Relaxed surfaces of AlRuFe2Sc2 (C2/m)

Miller indices refer to the conventional cell with roughly a = 8.8 Å, b = 5.1 Å, c = 5.2 Å, beta = 125.8°. A slab's termination, or an adsorbate's site, needn't be the most stable one. Unless it was free, the lattice is the bulk crystal's, which may come from another functional.

A (20-1) slab (8 Al, 16 Fe, 8 Ru and 16 Sc atoms), relaxed in r2SCAN:
48
Lattice="5.1836 0 0 0.255 8.8261 0 0 0 31.42" pbc="T T F"
Al 0.021 0.016 7.477
Sc 5.171 3.026 8.121
Sc 2.875 7.248 8.073
Ru 1.282 0.714 9.529
Fe 3.898 0.705 9.502
Fe 2.618 2.945 9.525
Fe 1.424 5.103 9.524
Fe 5.372 7.34 9.479
Ru 3.973 5.107 9.575
Sc 2.789 7.334 11.042
Sc 5.249 2.948 11.054
Al 2.618 1.463 11.574
Al 5.345 5.879 11.583
Sc 0.002 0.002 12.118
Sc 2.715 4.412 12.117
Fe 2.593 0 13.643
Fe 1.362 2.202 13.648
Ru 3.946 2.204 13.646
Fe 5.31 4.417 13.648
Ru 1.488 6.62 13.644
Fe 4.08 6.618 13.646
Sc 0 0 15.162
Sc 2.72 4.414 15.167
Al 0.089 2.94 15.71
Al 2.807 7.361 15.711
Sc 2.641 1.475 16.258
Sc 0.175 5.887 16.253
Fe 0.048 1.475 17.777
Ru 1.407 3.681 17.776
Fe 3.999 3.683 17.774
Fe 2.769 5.884 17.772
Fe 1.533 8.099 17.772
Ru 4.133 8.097 17.774
Sc 2.639 1.473 19.302
Sc 0.18 5.889 19.303
Al 0.023 0.012 19.847
Al 2.734 4.422 19.837
Sc 0.107 2.967 20.378
Sc 2.831 7.353 20.366
Ru 4.107 5.194 21.845
Ru 1.359 0.761 21.892
Fe 3.927 0.769 21.919
Fe 2.707 2.96 21.941
Fe 1.472 5.198 21.896
Fe 0.278 7.356 21.895
Sc 5.205 3.051 23.348
Sc 2.91 7.274 23.299
Al 2.62 1.458 23.943

A (20-1) slab (4 Al, 8 Fe, 4 Ru and 8 Sc atoms, net moment 1 μB), relaxed in r2SCAN with the first 10 atoms held:
24
Lattice="5.0545 0 0 2.5272 4.5258 0 0 0 30.8767" pbc="T T F"
Sc 5.054 0.005 12.123
Ru 2.527 0.003 13.645
Fe 3.791 2.266 13.645
Fe 6.318 2.266 13.645
Sc 0 0 15.167
Al 2.527 1.512 15.71
Sc 5.054 3.024 16.253
Fe 1.264 0.759 17.775
Fe 3.791 0.759 17.775
Ru 2.527 3.022 17.775
Al 5.054 0.009 7.514
Sc 2.527 1.551 8.028
Ru 5.054 1.482 9.546
Fe 3.777 3.756 9.523
Fe 6.332 3.756 9.523
Sc 2.527 1.499 11.026
Al 5.054 3.019 11.578
Sc 5.054 3.018 19.302
Al 5.054 0.027 19.843
Sc 2.527 1.515 20.357
Ru 5.054 1.594 21.866
Fe 3.798 3.8 21.92
Fe 6.311 3.8 21.92
Sc 2.527 1.565 23.264

A (110) slab (6 Al, 12 Fe, 6 Ru and 12 Sc atoms), relaxed in r2SCAN:
36
Lattice="5.1836 0 0 0.0882 8.7689 0 0 0 27.3708" pbc="T T F"
Fe 2.6 6.092 7.554
Sc 2.588 0.141 8.125
Sc 0.093 4.438 8.089
Al 0.017 0.033 9.491
Al 2.663 4.38 9.47
Fe 1.386 6.61 9.517
Ru 3.996 6.593 9.484
Ru 1.316 2.207 9.572
Fe 3.944 2.209 9.635
Sc 0.081 4.373 11.095
Sc 2.731 8.741 11.1
Fe 2.669 2.938 11.6
Fe 0.13 7.322 11.599
Sc 0.082 1.494 12.125
Sc 2.727 5.884 12.104
Al 2.719 1.481 13.685
Fe 1.445 3.677 13.688
Ru 4.037 3.674 13.691
Al 0.172 5.865 13.685
Ru 1.49 8.056 13.678
Fe 4.082 8.053 13.682
Sc 0.173 1.467 15.244
Sc 2.8 5.846 15.265
Fe 2.769 0.023 15.769
Fe 0.214 4.408 15.77
Sc 2.796 2.99 16.269
Sc 0.262 7.357 16.275
Fe 1.494 0.752 17.734
Ru 4.122 0.754 17.797
Al 0.239 2.928 17.878
Ru 1.531 5.137 17.885
Fe 4.141 5.12 17.852
Al 2.864 7.35 17.9
Sc 2.851 2.818 19.245
Sc 0.251 7.289 19.28
Fe 2.928 5.636 19.815

A (001) slab (6 Al, 12 Fe, 6 Ru and 12 Sc atoms), relaxed in r2SCAN with the first 12 atoms held:
36
Lattice="5.0545 0 0 0 8.7925 0 0 0 26.0482" pbc="T T F"
Sc 0 1.559 11.702
Sc 2.527 5.955 11.702
Ru 2.527 0.129 12.221
Ru 0 4.525 12.221
Sc 2.527 3.094 12.74
Sc 0 7.491 12.74
Fe 1.264 0.904 14.347
Fe 3.791 0.904 14.347
Al 0 3.102 14.347
Fe 1.264 5.3 14.347
Fe 3.791 5.3 14.347
Al 2.527 7.499 14.347
Sc 2.527 0.011 7.442
Sc 0 4.408 7.442
Ru 2.527 3.051 8.04
Ru 0 7.448 8.04
Sc 0 1.536 8.531
Sc 2.527 5.932 8.531
Al 2.527 1.56 10.099
Fe 1.259 3.768 10.073
Fe 3.796 3.768 10.073
Al 0 5.957 10.099
Fe 1.269 8.164 10.073
Fe 3.786 8.164 10.073
Sc 2.527 3.097 15.935
Sc 0 7.493 15.935
Ru 0 1.668 16.469
Ru 2.527 6.065 16.469
Sc 2.527 0.227 17.026
Sc 0 4.623 17.026
Fe 1.264 2.43 18.492
Fe 3.791 2.43 18.492
Fe 1.264 6.826 18.492
Fe 3.791 6.826 18.492
Al 0 0.217 18.629
Al 2.527 4.614 18.629

A (100) slab (6 Al, 12 Fe, 6 Ru and 12 Sc atoms), relaxed in r2SCAN:
36
Lattice="5.0545 0 0 0 10.2316 0 0 0 25.861" pbc="T T F"
Fe 1.364 8.966 7.627
Fe 3.691 8.966 7.627
Sc 2.527 1.302 8.401
Sc 2.527 6.499 8.393
Al 0 5.057 9.223
Al 0 0.022 9.276
Ru 0 7.647 9.262
Ru 0 2.572 9.425
Sc 2.527 8.911 10.221
Sc 2.527 3.805 10.262
Fe 1.272 1.228 11.101
Fe 3.783 1.228 11.101
Fe 1.263 6.347 11.063
Fe 3.792 6.347 11.063
Sc 0 3.786 12.017
Sc 0 8.897 12.057
Al 2.527 2.445 12.93
Ru 2.527 5.005 12.912
Al 2.527 7.56 12.93
Ru 2.527 10.116 12.947
Sc 0 1.103 13.842
Sc 0 6.224 13.802
Fe 1.272 3.662 14.758
Fe 3.783 3.662 14.758
Fe 1.263 8.774 14.796
Fe 3.792 8.774 14.796
Sc 2.527 1.084 15.598
Sc 2.527 6.211 15.638
Ru 0 2.318 16.434
Al 0 4.867 16.583
Ru 0 7.473 16.597
Al 0 10.064 16.636
Sc 2.527 3.588 17.459
Sc 2.527 8.623 17.467
Fe 1.363 6.156 18.232
Fe 3.691 6.156 18.232

A (310) slab (10 Al, 20 Fe, 10 Ru and 20 Sc atoms), relaxed in r2SCAN:
60
Lattice="8.8298 0 0 3.0949 9.7523 0 0 0 25.8714" pbc="T T F"
Fe 10.299 8.886 7.661
Sc 4.301 2.674 8.31
Sc 5.892 7.574 8.31
Al 1.401 2.088 8.503
Al 2.971 6.956 8.495
Fe 6.579 4.601 8.597
Fe 8.202 9.455 8.598
Ru 3.675 9.403 8.702
Sc 7.27 1.651 8.847
Ru 2.181 4.471 8.775
Sc 8.912 6.56 8.801
Fe 2.881 0.378 9.649
Fe 4.423 5.259 9.651
Sc 8.858 3.947 10.483
Sc 10.38 8.827 10.484
Fe 0.681 1.054 10.729
Ru 5.104 1.101 10.716
Fe 2.241 5.935 10.743
Ru 6.689 5.97 10.655
Al 7.446 8.389 10.745
Al 5.89 3.517 10.756
Sc 2.934 3.055 11.024
Sc 4.487 7.919 11.009
Fe 7.348 1.755 11.844
Fe 8.909 6.631 11.835
Sc 2.945 0.473 12.628
Sc 4.496 5.355 12.644
Al 0 0 12.936
Ru 9.602 2.437 12.931
Al 1.547 4.876 12.936
Ru 2.322 7.315 12.94
Fe 6.734 7.304 12.919
Fe 5.191 2.448 12.953
Sc 7.428 4.397 13.228
Sc 8.979 9.279 13.244
Fe 3.015 3.122 14.037
Fe 4.577 7.997 14.027
Sc 8.991 6.698 14.848
Sc 7.438 1.833 14.863
Al 4.479 1.363 15.127
Fe 9.684 3.817 15.128
Al 6.035 6.236 15.116
Fe 11.244 8.698 15.142
Ru 5.236 3.782 15.217
Ru 6.82 8.651 15.155
Sc 1.545 0.925 15.387
Sc 3.066 5.805 15.389
Fe 7.502 4.493 16.22
Fe 9.044 9.374 16.223
Sc 4.656 8.102 17.024
Sc 3.013 3.192 17.07
Ru 9.743 5.281 17.097
Ru 8.25 0.349 17.169
Fe 3.723 0.298 17.273
Fe 5.345 5.152 17.274
Al 8.954 2.797 17.376
Al 10.524 7.664 17.368
Sc 6.032 2.177 17.562
Sc 7.624 7.081 17.561
Fe 1.626 0.866 18.21

A (11-2) slab (10 Al, 20 Fe, 10 Ru and 20 Sc atoms), relaxed in r2SCAN:
60
Lattice="8.8298 0 0 2.7954 9.7489 0 0 0 25.8752" pbc="T T F"
Fe 10.323 8.584 7.612
Sc 3.08 0.242 8.282
Sc 4.545 5.286 8.309
Al 6.039 0.725 8.499
Al 7.455 5.587 8.533
Fe 8.173 8.052 8.63
Ru 2.249 3.081 8.676
Fe 6.646 3.222 8.69
Ru 3.631 8.069 8.654
Sc 8.951 1.174 8.819
Sc 10.382 6.086 8.887
Fe 4.51 2.47 9.587
Fe 5.973 7.372 9.634
Sc 9.005 3.775 10.475
Sc 10.391 8.676 10.478
Fe 2.375 1.801 10.713
Ru 6.832 1.815 10.712
Al 3.102 4.255 10.722
Fe 3.799 6.674 10.709
Ru 8.222 6.672 10.739
Al 4.499 9.133 10.758
Sc 6.051 4.712 11.026
Sc 7.434 9.594 11.006
Fe 9.051 1.112 11.853
Fe 10.462 5.982 11.85
Sc 4.629 2.405 12.621
Sc 6.037 7.288 12.626
Ru 2.467 0.436 12.948
Fe 6.879 0.438 12.939
Al 7.585 2.868 12.937
Ru 3.873 5.3 12.926
Fe 8.29 5.298 12.936
Al 8.982 7.743 12.937
Sc 3.098 8.197 13.248
Sc 1.711 3.332 13.253
Fe 6.118 4.625 14.022
Fe 7.503 9.503 14.024
Sc 9.119 1.025 14.848
Sc 1.701 5.891 14.868
Al 4.636 6.353 15.116
Ru 9.743 8.813 15.136
Al 3.238 1.481 15.153
Fe 3.964 3.936 15.161
Ru 8.337 3.921 15.163
Fe 5.337 8.812 15.166
Sc 6.164 1.962 15.4
Sc 7.574 6.81 15.396
Fe 3.162 8.113 16.241
Fe 1.83 3.267 16.288
Sc 7.583 9.4 16.988
Sc 6.218 4.563 17.056
Fe 8.523 2.515 17.185
Ru 4.091 2.656 17.199
Ru 5.504 7.416 17.22
Fe 9.791 7.434 17.245
Al 7.714 0.15 17.341
Al 9.13 5.011 17.376
Sc 1.795 0.45 17.565
Sc 3.259 5.495 17.592
Fe 7.642 6.902 18.263

A (010) slab (10 Al, 20 Fe, 10 Ru and 20 Sc atoms), relaxed in r2SCAN with the first 24 atoms held:
60
Lattice="8.7925 0 0 3.1023 8.5033 0 0 0 26.2726" pbc="T T F"
Al 4.396 0 11.241
Sc 8.8 1.607 11.241
Ru 2.974 2.126 11.241
Sc 5.94 2.645 11.241
Al 1.551 4.252 11.241
Sc 5.955 5.858 11.241
Ru 8.921 6.378 11.241
Sc 3.094 6.897 11.241
Fe 2.198 0 12.504
Fe 6.594 0 12.504
Fe 3.749 4.252 12.504
Fe 8.146 4.252 12.504
Al 0 0 13.768
Sc 4.404 1.607 13.768
Ru 7.37 2.126 13.768
Sc 1.543 2.645 13.768
Al 5.947 4.252 13.768
Sc 10.352 5.858 13.768
Ru 4.525 6.378 13.768
Sc 7.491 6.897 13.768
Fe 2.198 0 15.032
Fe 6.594 0 15.032
Fe 3.749 4.252 15.032
Fe 8.146 4.252 15.032
Fe 6.447 0.047 7.613
Fe 8.293 4.205 7.613
Fe 3.602 4.299 7.613
Fe 5.448 8.456 7.613
Al 0 0 8.637
Al 5.947 4.252 8.637
Sc 4.429 1.648 8.725
Sc 1.518 2.604 8.725
Sc 10.377 5.9 8.725
Sc 7.465 6.855 8.725
Ru 7.37 2.126 8.795
Ru 4.525 6.378 8.795
Fe 2.203 -0.001 9.963
Fe 6.589 0.001 9.963
Fe 3.744 4.252 9.963
Fe 8.151 4.251 9.963
Al 4.396 0 16.283
Sc 8.776 1.595 16.268
Sc 5.964 2.656 16.268
Al 1.551 4.252 16.283
Sc 5.931 5.847 16.268
Sc 3.119 6.908 16.268
Ru 2.974 2.126 16.369
Ru 8.921 6.378 16.369
Fe 6.607 0.008 17.544
Fe 8.133 4.244 17.544
Fe 3.762 4.26 17.544
Fe 5.287 8.495 17.544
Ru 7.37 2.126 18.584
Ru 4.525 6.378 18.584
Sc 4.531 1.652 18.694
Sc 1.416 2.599 18.694
Sc 10.478 5.904 18.694
Sc 7.364 6.851 18.694
Al 0 0 18.864
Al 5.947 4.252 18.864
